Relaxed structures from a DFT study of interstitial O in amorphous InGaZnO4 of low density (5.24 g/cm³)

They can include metastable forms and reference structures, such as a clean host or a free molecule. Learned potentials proposed many of the starting structures, and made any amorphous part.

A periodic cell (Ga24In24O97Zn24), relaxed in r2SCAN:
169
Lattice="13.4749 0 0 0 13.4749 0 0 0 13.4749" pbc="T T T"
O 8.36 3.698 0.103
In 7.113 5.485 0.198
O 9.317 12.321 0.187
O 2.866 5.531 0.31
O 5.585 7.269 0.439
O 10.915 1.41 0.488
Zn 12.1 6.071 0.517
O 1.247 8.864 0.489
O 13.354 0.039 0.856
O 11.582 4.23 0.874
Zn 10.478 8.965 0.887
O 2.858 0.464 1.115
In 1.492 6.942 1.15
O 8.683 9.563 1.308
O 11.852 10.282 1.348
O 10.885 7.205 1.453
In 9.755 2.916 1.552
Zn 0.269 10.062 1.567
O 1.465 3.758 1.728
Zn 8.613 12.971 1.842
Ga 1.332 13.087 1.835
O 7.745 6.072 2.048
Zn 11.922 0.736 2.052
O 8.697 1.267 2.337
O 13.303 6.249 2.272
Zn 5.228 6.911 2.265
O 7.046 11.776 2.289
O 5.322 4.931 2.373
O 1.435 11.356 2.37
In 13.075 4.069 2.549
Zn 9.58 6.067 2.464
In 3.289 4.503 2.618
O 3.015 6.811 2.563
Ga 8.169 10.369 2.827
Ga 3.367 0.964 2.911
O 11.785 2.415 2.957
In 11.353 11.073 3.149
O 9.402 4.077 3.236
In 12.012 7.583 3.441
O 0.265 8.958 3.361
O 1.752 0.269 3.528
O 3.644 2.634 3.512
In 7.169 4.634 3.493
O 9.403 11.717 3.456
O 12.292 12.866 3.51
O 4.869 0.229 3.677
Ga 6.125 12.401 3.727
Zn 8.127 1.561 4.12
O 10.359 6.573 4.105
O 5.067 7.479 4.136
O 10.977 9.348 4.174
O 8.017 9.224 4.267
O 6.777 2.847 4.351
Ga 3.271 7.045 4.36
In 1.397 11.788 4.418
O 0.22 9.873 4.547
O 5.54 10.817 4.47
O 13.021 4.213 4.648
Zn 5.099 2.116 4.679
In 10.909 3.21 4.719
O 2.909 5.252 4.708
O 7.375 13.19 5.003
O 7.751 5.721 5.201
In 6.219 8.772 5.22
O 9.612 1.71 5.311
Ga 9.587 9.162 5.356
Zn 9.081 12.149 5.394
In 12.217 0.051 5.482
O 12.847 7.184 5.48
O 2.353 8.078 5.518
Ga 9.511 6.087 5.721
Ga 0.588 8.472 5.782
O 2.889 11.715 5.867
Ga 12.512 5.455 5.969
Ga 4.586 11.135 5.988
O 10.782 4.8 6.118
O 0.376 12.462 6.125
O 12.227 1.949 6.159
Zn 0.35 2.988 6.241
Ga 3.126 4.516 6.345
O 9.805 7.771 6.483
O 9.212 10.548 6.511
O 5.335 1.485 6.564
O 4.949 4.403 6.643
O 4.698 9.433 6.644
O 10.6 12.775 6.574
Ga 6.612 0.178 6.666
O 2.288 2.868 6.684
In 6.729 5.604 7.026
O 6.866 7.807 6.993
O 5.698 12.115 7.093
Zn 2.931 8.8 7.241
In 9.877 1.213 7.264
O 13.419 4.617 7.299
O 0.966 9.27 7.415
In 1.903 12.492 7.569
Ga 5.568 2.944 7.666
O 7.97 0.469 7.844
O 7.261 3.539 7.766
O 2.568 5.516 7.828
O 8.774 5.757 7.807
Zn 8.69 7.725 8.036
Zn 10.12 11.235 8.08
Zn 5.622 8.479 8.305
Ga 2.655 2.338 8.459
O 10.135 2.911 8.53
Ga 8.768 4.144 8.675
Ga 0.993 4.951 8.741
O 2.316 0.601 8.838
O 3.516 11.571 8.816
O 3.694 8.193 8.868
Ga 5.337 11.693 8.864
O 5.953 6.125 8.992
O 4.358 2.855 9.078
In 0.069 9.899 9.099
O 10.238 0.255 9.256
In 3.915 6.17 9.256
O 6.034 10.058 9.344
O 0.719 11.879 9.298
O 11.667 10.825 9.414
O 1.464 3.31 9.479
O 8.799 11.462 9.544
Zn 12.249 12.814 9.613
Ga 8.273 13.243 9.593
O 12.652 1.237 9.674
O 0.332 6.293 9.715
O 8.661 8.556 9.701
Ga 10.967 1.913 9.846
O 6.361 12.854 9.826
Ga 7.712 10.095 10.087
O 8.267 4.383 10.41
In 2.532 12.431 10.494
Zn 6.962 5.866 10.646
Zn 3.765 9.102 10.627
Zn 0.59 2.034 10.662
O 3.291 5.185 10.93
O 13.437 8.912 10.986
Zn 5.741 0.481 11.199
In 4.551 3.508 11.207
O 5.103 7.887 11.225
O 8.32 0.649 11.27
Ga 0.698 7.027 11.274
O 2.714 10.511 11.367
O 10.436 2.372 11.535
Zn 9.119 8.111 11.529
O 6.111 2.251 11.595
In 11.836 10.425 11.628
In 8.139 2.796 11.718
O 2.312 7.827 11.712
O 11.777 12.66 11.703
O 3.989 13.391 11.717
O 1.327 0.272 11.826
O 7.491 9.86 11.918
O 5.763 5.039 12.111
O 7.877 6.843 12.14
O 0.078 3.002 12.227
Ga 1.441 9.546 12.263
In 10.064 0.282 12.41
O 10.344 9.301 12.381
O 3.058 2.689 12.464
In 4.121 6.522 12.465
Zn 6.47 8.342 12.537
O 0.186 11.014 12.593
Ga 13.39 12.841 12.638
Ga 2.904 0.914 12.79
Zn 11.802 2.923 12.902
O 0.218 6.15 12.856
In 1.557 4.091 13.073
Zn 8.59 10.682 13.189

A periodic cell (Ga24In24O97Zn24), relaxed in HSE06:
169
Lattice="13.4749 0 0 0 13.4749 0 0 0 13.4749" pbc="T T T"
O 8.378 3.692 0.084
In 7.158 5.493 0.16
O 9.272 12.349 0.156
O 2.837 5.56 0.261
O 5.594 7.24 0.427
O 10.925 1.42 0.487
Zn 12.076 6.084 0.514
O 1.268 8.86 0.49
O 13.362 0.003 0.871
O 11.578 4.239 0.874
Zn 10.488 8.984 0.883
O 2.85 0.453 1.126
In 1.471 6.93 1.134
O 8.688 9.579 1.307
O 11.87 10.275 1.386
In 9.757 2.916 1.547
O 10.868 7.219 1.456
Zn 0.29 10.037 1.59
O 1.469 3.801 1.753
Zn 8.584 12.977 1.824
Ga 1.337 13.059 1.85
O 7.737 6.021 2.028
Zn 11.94 0.75 2.059
Zn 5.2 6.89 2.248
O 8.715 1.268 2.331
O 13.284 6.267 2.269
O 7.035 11.773 2.297
O 1.447 11.34 2.402
In 13.064 4.097 2.543
O 5.281 4.935 2.458
Zn 9.574 6.06 2.458
O 2.971 6.773 2.565
In 3.27 4.494 2.699
Ga 8.167 10.373 2.826
Ga 3.36 0.95 2.919
O 11.805 2.435 2.951
O 9.414 4.07 3.226
In 11.346 11.079 3.158
In 11.995 7.591 3.443
O 0.251 8.962 3.394
O 9.399 11.714 3.443
O 1.756 0.244 3.537
O 3.619 2.613 3.534
In 7.159 4.629 3.493
O 12.265 12.867 3.528
O 4.868 0.223 3.665
Ga 6.122 12.4 3.734
Zn 8.148 1.576 4.113
O 10.338 6.596 4.094
O 5.029 7.54 4.098
O 10.972 9.357 4.173
O 6.769 2.836 4.303
Ga 3.254 7.06 4.347
O 8.002 9.242 4.273
In 1.411 11.772 4.439
O 5.535 10.828 4.487
O 13.023 4.236 4.633
O 0.227 9.857 4.553
Zn 5.107 2.098 4.668
In 10.926 3.206 4.713
O 2.919 5.27 4.745
O 7.372 13.19 5.007
O 7.747 5.695 5.203
In 6.201 8.774 5.206
O 9.603 1.756 5.333
Ga 9.582 9.16 5.349
Zn 9.088 12.15 5.38
In 12.241 0.047 5.493
O 12.828 7.189 5.48
O 2.331 8.065 5.521
Ga 9.507 6.086 5.7
Ga 0.572 8.464 5.794
O 2.889 11.712 5.889
Ga 12.509 5.459 5.963
Ga 4.586 11.139 6.004
O 12.258 1.949 6.111
O 10.783 4.806 6.09
O 0.396 12.468 6.13
Zn 0.367 3.008 6.215
Ga 3.132 4.534 6.377
O 9.786 7.766 6.467
O 9.241 10.554 6.497
O 5.355 1.498 6.563
O 4.689 9.433 6.634
O 10.604 12.802 6.553
Ga 6.613 0.18 6.667
O 2.302 2.886 6.7
O 4.949 4.424 6.681
In 6.74 5.602 7.031
O 6.848 7.798 6.967
O 5.685 12.132 7.103
Zn 2.924 8.776 7.238
In 9.859 1.211 7.259
O 13.433 4.631 7.282
O 0.95 9.236 7.434
In 1.917 12.51 7.579
Ga 5.566 2.948 7.675
O 7.968 0.467 7.847
O 7.256 3.545 7.778
O 8.775 5.749 7.808
O 2.568 5.525 7.857
Zn 8.686 7.713 8.027
Zn 10.122 11.242 8.074
Zn 5.622 8.499 8.286
Ga 2.659 2.344 8.469
O 10.134 2.902 8.517
Ga 8.773 4.136 8.668
Ga 0.982 4.953 8.742
O 2.318 0.607 8.837
O 3.531 11.6 8.836
O 3.708 8.174 8.857
Ga 5.35 11.704 8.876
O 5.972 6.127 8.992
O 4.365 2.842 9.088
In 0.07 9.915 9.093
O 10.246 0.26 9.236
In 3.946 6.16 9.251
O 6.064 10.071 9.316
O 0.734 11.878 9.288
O 11.681 10.837 9.41
O 1.464 3.317 9.476
O 8.807 11.472 9.539
Zn 12.258 12.827 9.623
Ga 8.281 13.248 9.596
O 12.65 1.249 9.686
O 0.277 6.247 9.742
O 8.687 8.573 9.68
Ga 10.962 1.913 9.837
O 6.376 12.854 9.844
Ga 7.728 10.1 10.073
O 8.282 4.356 10.406
In 2.532 12.42 10.505
Zn 6.98 5.839 10.639
Zn 3.714 9.066 10.626
Zn 0.576 2.064 10.668
O 3.349 5.171 10.914
O 13.419 8.921 10.959
Zn 5.735 0.46 11.225
In 4.569 3.49 11.221
O 5.078 7.887 11.237
O 8.358 0.666 11.26
Ga 0.664 7.026 11.27
O 2.692 10.504 11.364
O 10.454 2.371 11.528
Zn 9.132 8.127 11.507
O 6.121 2.234 11.598
In 11.835 10.425 11.599
In 8.143 2.784 11.715
O 2.278 7.825 11.679
O 11.777 12.66 11.712
O 3.983 13.37 11.735
O 1.331 0.247 11.844
O 7.505 9.847 11.899
O 5.788 5.021 12.115
O 7.891 6.848 12.12
O 0.105 3.004 12.262
Ga 1.424 9.534 12.258
In 10.081 0.294 12.417
O 10.359 9.313 12.373
O 3.077 2.67 12.479
In 4.138 6.499 12.455
Zn 6.464 8.334 12.519
O 0.163 10.996 12.58
Ga 13.39 12.82 12.649
Ga 2.901 0.895 12.801
Zn 11.806 2.943 12.896
O 0.184 6.189 12.86
In 1.588 4.062 13.107
Zn 8.574 10.686 13.19

A periodic cell (Ga24In24O97Zn24, charge -1, net moment 1 μB), relaxed in r2SCAN:
169
Lattice="13.4749 0 0 0 13.4749 0 0 0 13.4749" pbc="T T T"
O 8.361 3.685 0.115
In 7.106 5.472 0.193
O 9.343 12.28 0.175
O 2.83 5.52 0.291
O 5.552 7.277 0.416
O 10.947 1.369 0.489
Zn 12.068 6.03 0.491
O 1.284 8.864 0.483
O 13.381 0.006 0.875
O 11.577 4.182 0.851
Zn 10.599 9.032 0.96
O 2.884 0.432 1.11
In 1.45 6.928 1.133
O 8.75 9.519 1.328
O 10.861 7.182 1.419
O 11.977 10.26 1.523
In 9.78 2.885 1.552
O 1.476 3.706 1.721
Zn 0.388 9.927 1.773
Ga 1.364 13.031 1.843
Zn 8.767 12.902 1.893
O 7.702 6.082 2.046
Zn 11.932 0.696 2.075
O 13.28 6.157 2.218
Zn 5.21 6.9 2.248
O 8.743 1.221 2.33
O 7.159 11.745 2.339
O 5.305 4.922 2.366
Zn 9.541 6.074 2.43
In 13.079 4.019 2.543
O 2.988 6.78 2.532
O 1.489 11.337 2.468
In 3.272 4.5 2.635
Ga 3.387 0.962 2.898
Ga 8.309 10.345 2.86
O 11.764 2.403 2.971
O 9.359 4.053 3.214
In 11.977 7.49 3.417
O 0.302 8.661 3.36
In 11.603 10.972 3.416
O 1.757 0.316 3.5
O 3.657 2.63 3.517
In 7.156 4.617 3.486
O 9.565 11.672 3.478
O 4.903 0.22 3.641
O 12.327 12.919 3.563
Ga 6.156 12.379 3.711
Zn 8.142 1.547 4.095
O 10.348 6.447 4.089
O 5.023 7.488 4.106
O 10.833 9.2 4.083
O 6.778 2.818 4.321
Ga 3.208 7.091 4.323
O 7.984 9.236 4.302
O 5.495 10.831 4.463
In 1.325 11.926 4.51
O 12.996 4.246 4.639
Zn 5.106 2.094 4.682
In 10.889 3.266 4.726
O 2.89 5.29 4.717
O 13.351 10.379 4.797
O 7.402 13.168 4.997
O 7.731 5.695 5.205
In 6.162 8.787 5.191
O 9.607 1.734 5.307
O 2.284 8.214 5.379
Ga 0.483 8.692 5.431
Ga 9.555 9.134 5.378
Zn 9.134 12.151 5.369
In 12.193 0.169 5.494
O 12.806 7.247 5.472
Ga 9.494 6.063 5.725
O 2.865 11.786 5.915
Ga 12.518 5.523 5.962
Ga 4.537 11.153 5.979
O 12.159 2.052 6.204
O 10.793 4.823 6.167
O 0.468 12.872 6.203
Zn 0.325 3.026 6.258
Ga 3.129 4.532 6.344
O 9.742 7.741 6.496
O 9.26 10.554 6.506
O 5.339 1.448 6.56
O 4.955 4.355 6.591
O 4.615 9.434 6.6
O 10.61 12.808 6.58
Ga 6.627 0.147 6.652
O 2.276 2.891 6.695
In 6.701 5.587 7.025
O 6.795 7.803 6.994
O 5.708 12.084 7.085
Zn 2.799 8.748 7.174
In 9.859 1.239 7.263
O 13.453 4.679 7.272
O 0.894 9.274 7.278
In 1.929 12.592 7.629
Ga 5.57 2.919 7.651
O 7.27 3.494 7.746
O 7.971 0.452 7.84
O 2.611 5.544 7.832
O 8.731 5.743 7.825
Zn 8.633 7.701 8.056
Zn 10.14 11.261 8.076
Zn 5.541 8.593 8.218
Ga 2.648 2.382 8.474
O 10.123 2.911 8.552
Ga 8.743 4.128 8.685
Ga 1.013 4.999 8.722
O 3.648 8.23 8.819
O 3.533 11.643 8.846
Ga 5.349 11.724 8.87
O 2.285 0.671 8.956
O 5.947 5.986 9.003
In 0.071 9.879 8.994
O 4.368 2.853 9.068
O 10.227 0.251 9.259
In 3.937 6.226 9.283
O 6.03 10.077 9.349
O 0.737 11.862 9.307
O 11.683 10.834 9.374
O 1.454 3.359 9.477
O 8.8 11.45 9.543
Zn 12.306 12.808 9.605
Ga 8.286 13.239 9.597
O 12.655 1.236 9.659
O 0.324 6.327 9.688
O 8.662 8.539 9.72
Ga 10.967 1.896 9.849
O 6.377 12.872 9.831
Ga 7.716 10.082 10.087
O 8.27 4.36 10.427
In 2.531 12.413 10.542
Zn 0.623 2.009 10.626
Zn 6.966 5.842 10.649
Zn 3.738 9.089 10.61
O 3.291 5.183 10.917
O 13.448 8.926 10.927
Zn 5.748 0.479 11.217
In 4.557 3.511 11.186
O 5.079 7.842 11.167
O 8.32 0.633 11.287
Ga 0.676 7.048 11.255
O 2.748 10.504 11.405
O 10.44 2.347 11.542
O 6.115 2.254 11.594
Zn 9.128 8.126 11.573
In 11.852 10.412 11.56
In 8.149 2.773 11.733
O 2.303 7.826 11.69
O 11.79 12.66 11.685
O 4.008 13.373 11.746
O 1.332 0.256 11.849
O 7.501 9.834 11.922
O 5.753 5.035 12.121
O 7.872 6.836 12.136
O 0.092 2.973 12.202
Ga 1.431 9.556 12.262
In 10.073 0.252 12.412
O 3.068 2.677 12.448
O 10.384 9.309 12.407
In 4.094 6.512 12.463
Zn 6.446 8.316 12.492
O 0.182 11.006 12.539
Ga 13.387 12.82 12.656
Ga 2.913 0.906 12.798
O 0.185 6.165 12.826
Zn 11.824 2.874 12.893
In 1.556 4.062 13.064
Zn 8.621 10.625 13.216

A periodic cell (Ga24In24O97Zn24, charge -1, net moment 1 μB), relaxed in HSE06:
169
Lattice="13.4749 0 0 0 13.4749 0 0 0 13.4749" pbc="T T T"
O 8.381 3.677 0.094
In 7.157 5.476 0.15
O 9.298 12.309 0.148
O 2.787 5.548 0.228
O 5.556 7.244 0.401
O 10.957 1.38 0.488
Zn 12.033 6.052 0.486
O 1.323 8.865 0.49
O 11.571 4.196 0.846
Zn 10.595 9.049 0.949
O 13.386 13.449 0.892
O 2.874 0.427 1.132
In 1.424 6.916 1.105
O 8.745 9.54 1.323
O 10.834 7.2 1.427
In 9.786 2.888 1.549
O 11.987 10.25 1.542
O 1.481 3.742 1.759
Zn 0.404 9.923 1.767
Zn 8.741 12.909 1.879
Ga 1.365 13.012 1.866
O 7.685 6.032 2.023
Zn 11.947 0.714 2.087
O 13.256 6.18 2.211
Zn 5.19 6.871 2.23
O 8.773 1.223 2.332
O 7.15 11.746 2.346
Zn 9.525 6.07 2.427
In 13.065 4.056 2.535
O 5.262 4.919 2.459
O 2.935 6.731 2.532
O 1.5 11.326 2.49
In 3.252 4.488 2.735
Ga 3.376 0.944 2.919
Ga 8.306 10.351 2.86
O 11.778 2.432 2.96
O 9.367 4.05 3.204
In 11.955 7.502 3.414
O 0.289 8.667 3.372
In 11.603 10.975 3.414
O 1.757 0.285 3.522
In 7.149 4.606 3.486
O 9.564 11.667 3.465
O 4.902 0.214 3.635
O 3.627 2.606 3.555
O 12.3 12.919 3.581
Ga 6.156 12.379 3.72
Zn 8.163 1.563 4.091
O 10.326 6.471 4.079
O 4.981 7.553 4.059
O 10.83 9.213 4.084
O 6.768 2.803 4.273
Ga 3.187 7.11 4.302
O 7.971 9.251 4.305
O 5.495 10.842 4.48
In 1.336 11.894 4.53
O 13.001 4.273 4.622
Zn 5.114 2.073 4.677
In 10.907 3.26 4.722
O 2.899 5.315 4.759
O 13.355 10.364 4.786
O 7.401 13.168 5.003
O 7.728 5.668 5.206
In 6.146 8.787 5.173
O 9.589 1.793 5.337
O 2.261 8.208 5.378
Ga 9.549 9.135 5.37
Zn 9.144 12.148 5.354
In 12.225 0.153 5.512
O 12.785 7.254 5.466
Ga 0.465 8.69 5.452
Ga 9.49 6.061 5.705
O 2.869 11.783 5.934
Ga 12.515 5.53 5.952
Ga 4.541 11.153 5.994
O 12.197 2.049 6.148
O 10.796 4.829 6.138
Zn 0.343 3.049 6.228
O 0.482 12.845 6.214
Ga 3.135 4.552 6.378
O 9.726 7.737 6.478
O 9.292 10.56 6.493
O 5.359 1.46 6.563
O 4.956 4.379 6.632
O 4.61 9.431 6.589
O 10.611 12.836 6.559
Ga 6.629 0.147 6.655
O 2.291 2.91 6.712
In 6.714 5.587 7.027
O 6.783 7.795 6.96
O 5.697 12.099 7.096
Zn 2.794 8.73 7.171
In 9.838 1.233 7.258
O 13.466 4.694 7.252
O 0.881 9.246 7.297
In 1.946 12.609 7.637
Ga 5.569 2.924 7.66
O 7.966 0.452 7.849
O 7.262 3.506 7.763
O 8.735 5.736 7.827
O 2.606 5.554 7.86
Zn 8.635 7.692 8.043
Zn 10.141 11.269 8.073
Zn 5.545 8.597 8.202
Ga 2.652 2.388 8.485
O 10.124 2.9 8.538
Ga 8.752 4.122 8.677
Ga 0.998 5.004 8.721
O 3.662 8.207 8.806
O 3.548 11.669 8.864
Ga 5.362 11.729 8.882
O 2.296 0.677 8.954
O 5.968 6.021 8.995
In 0.068 9.901 8.986
O 4.374 2.845 9.078
O 10.235 0.254 9.238
In 3.963 6.213 9.276
O 6.055 10.081 9.319
O 0.752 11.865 9.298
O 11.696 10.849 9.372
O 1.451 3.367 9.473
O 8.805 11.457 9.538
Zn 12.324 12.819 9.619
Ga 8.296 13.241 9.602
O 12.655 1.247 9.673
O 0.267 6.284 9.712
O 8.682 8.555 9.698
Ga 10.961 1.892 9.839
O 6.393 12.863 9.853
Ga 7.726 10.086 10.073
O 8.282 4.335 10.421
Zn 0.602 2.052 10.632
Zn 6.983 5.818 10.637
Zn 3.692 9.055 10.602
In 2.536 12.404 10.551
O 3.355 5.161 10.901
O 13.431 8.941 10.896
In 4.582 3.488 11.2
Ga 0.632 7.059 11.246
O 5.054 7.84 11.179
Zn 5.75 0.449 11.251
O 8.362 0.646 11.278
O 2.73 10.497 11.398
O 10.461 2.347 11.533
Zn 9.137 8.142 11.547
In 11.854 10.411 11.541
O 6.13 2.231 11.594
In 8.157 2.761 11.729
O 2.267 7.825 11.655
O 11.798 12.656 11.698
O 4.011 13.342 11.768
O 1.346 0.222 11.874
O 7.507 9.823 11.905
O 5.78 5.014 12.122
O 7.887 6.84 12.116
O 0.123 2.974 12.244
Ga 1.425 9.544 12.261
In 10.094 0.262 12.421
In 4.109 6.487 12.45
O 10.395 9.321 12.393
O 3.101 2.646 12.469
Zn 6.438 8.307 12.476
O 0.164 10.982 12.542
Ga 13.394 12.796 12.673
Ga 2.92 0.873 12.816
O 0.124 6.245 12.829
Zn 11.826 2.896 12.887
In 1.604 4.003 13.117
Zn 8.591 10.639 13.215

A periodic cell (Ga24In24O97Zn24, charge -1, net moment 1 μB), relaxed in HSE06:
169
Lattice="13.4749 0 0 0 13.4749 0 0 0 13.4749" pbc="T T T"
O 8.302 3.567 0.057
In 7.031 5.436 0.145
O 2.764 5.596 0.204
O 9.361 12.287 0.245
Zn 11.864 5.964 0.26
O 5.497 7.196 0.393
O 10.915 1.337 0.539
O 10.263 6.942 0.469
O 1.181 8.719 0.494
O 11.618 4.057 0.677
O 13.421 0.023 0.757
O 2.872 0.407 1.042
Zn 10.495 8.813 0.991
In 1.223 6.772 1.13
O 8.745 9.499 1.44
Zn 0.224 10.095 1.386
In 9.683 2.876 1.459
O 1.238 4.046 1.736
Ga 1.352 12.989 1.776
Zn 11.979 0.631 2.016
O 7.744 5.647 2.004
Zn 8.837 12.97 1.962
O 12.822 6.426 2.087
Zn 4.761 7.007 2.111
O 11.975 9.502 2.112
Zn 9.615 5.962 2.155
O 1.424 11.257 2.294
O 7.23 11.817 2.384
O 8.857 1.28 2.498
In 12.729 4.088 2.459
O 4.976 5.086 2.498
O 2.68 6.799 2.611
Ga 3.394 0.925 2.813
In 3.015 4.491 2.814
Ga 8.335 10.399 2.929
O 10.249 4.184 2.951
O 1.824 0.187 3.433
O 12.118 2.026 3.362
O 3.583 2.6 3.442
O 12.565 12.737 3.374
In 11.884 7.815 3.462
O 9.664 11.641 3.462
O 4.938 0.281 3.562
In 6.714 4.823 3.561
O 10.017 7.004 3.712
In 11.685 10.957 3.742
Ga 6.199 12.465 3.721
O 4.839 7.69 3.959
O 6.678 2.893 4.059
Zn 8.164 1.736 4.213
O 12.923 4.354 4.44
Ga 3.115 7.117 4.374
In 1.314 11.807 4.395
O 7.947 9.455 4.471
O 5.444 10.966 4.452
Zn 5.087 2.067 4.607
O 0.114 10.128 4.649
O 10.989 9.36 4.734
In 10.997 3.376 4.825
O 2.865 5.322 4.802
In 12.483 0.654 5.033
O 7.424 13.276 5.005
O 13.059 7.317 5.083
In 6.035 8.866 5.133
O 7.755 5.618 5.164
Zn 9.213 12.312 5.306
Ga 9.442 6.338 5.359
O 9.383 2.35 5.531
O 2.291 8.208 5.532
Ga 9.425 9.351 5.647
Ga 12.6 5.645 5.66
Ga 0.538 8.754 5.797
O 10.807 5.24 5.867
O 2.827 11.809 5.893
O 10.783 13.225 5.881
Ga 4.55 11.316 5.999
O 0.383 12.917 5.967
O 12.188 2.216 6.419
Ga 3.059 4.565 6.439
O 5.454 1.56 6.5
O 9.506 7.79 6.547
Ga 6.692 0.216 6.704
O 2.395 2.887 6.711
O 6.532 7.647 6.724
O 4.762 9.638 6.666
O 9.319 10.857 6.681
O 4.895 4.53 6.799
In 10.056 1.239 7.119
O 13.436 5.032 7.132
In 6.819 5.63 7.08
Zn 3.067 8.894 7.178
O 5.654 12.238 7.157
O 1.333 9.922 7.29
Zn 0.201 3.07 7.357
In 1.664 12.54 7.466
Ga 5.518 2.988 7.657
O 2.529 5.828 7.742
O 0.192 8.054 7.695
O 8.126 0.399 7.8
O 7.204 3.575 7.828
O 8.777 5.681 8.016
Ga 0.779 6.222 8.203
Zn 5.725 8.377 8.29
Zn 10.167 11.128 8.33
Ga 2.738 2.163 8.397
Zn 9.185 7.461 8.408
O 10.112 2.796 8.594
O 2.678 0.336 8.696
Ga 8.752 4.018 8.734
O 3.747 8.195 8.809
Ga 5.649 11.472 8.864
O 6.008 6.237 9.049
In 0.169 9.763 9.038
O 10.359 0.056 9.052
O 4.368 2.765 9.102
O 1.223 2.915 9.058
O 6.582 9.896 9.107
In 3.954 6.184 9.203
O 3.936 11.102 9.289
O 0.781 11.819 9.266
O 11.788 10.721 9.378
Ga 8.402 13.139 9.548
Zn 12.37 12.719 9.583
O 12.656 1.135 9.663
Ga 10.95 1.716 9.815
O 0.107 6.11 9.831
O 6.541 12.753 9.804
O 8.999 11.379 9.856
O 9.134 8.412 10.006
Ga 8.011 9.88 10.257
In 2.667 12.337 10.415
O 8.278 4.264 10.475
Zn 3.808 9.368 10.454
Zn 0.568 2.054 10.587
Zn 6.998 5.766 10.645
O 3.349 5.135 10.823
O 13.388 8.902 10.971
Zn 5.767 0.386 11.088
O 8.47 0.59 11.198
In 4.568 3.45 11.203
Ga 0.598 6.95 11.285
O 4.96 8.056 11.262
O 6.122 2.156 11.536
O 10.52 2.183 11.523
In 11.808 10.343 11.528
O 2.546 10.504 11.459
O 2.2 7.745 11.618
In 8.14 2.648 11.704
O 11.833 12.561 11.655
O 4.036 13.36 11.667
O 1.386 0.092 11.767
Zn 9.357 7.81 12
O 7.488 9.827 12.018
O 5.71 5.002 12.084
O 0.202 2.835 12.247
O 7.776 6.797 12.153
Ga 1.395 9.405 12.279
In 10.13 0.165 12.43
O 3.07 2.637 12.45
In 4.015 6.561 12.351
Zn 6.402 8.323 12.506
O 10.363 9.413 12.545
Ga 13.454 12.702 12.599
Ga 2.904 0.84 12.718
Zn 11.895 2.716 12.82
O 0.099 6.041 12.809
O 0.009 10.852 12.853
In 1.574 4.036 13.088
Zn 8.639 10.606 13.296
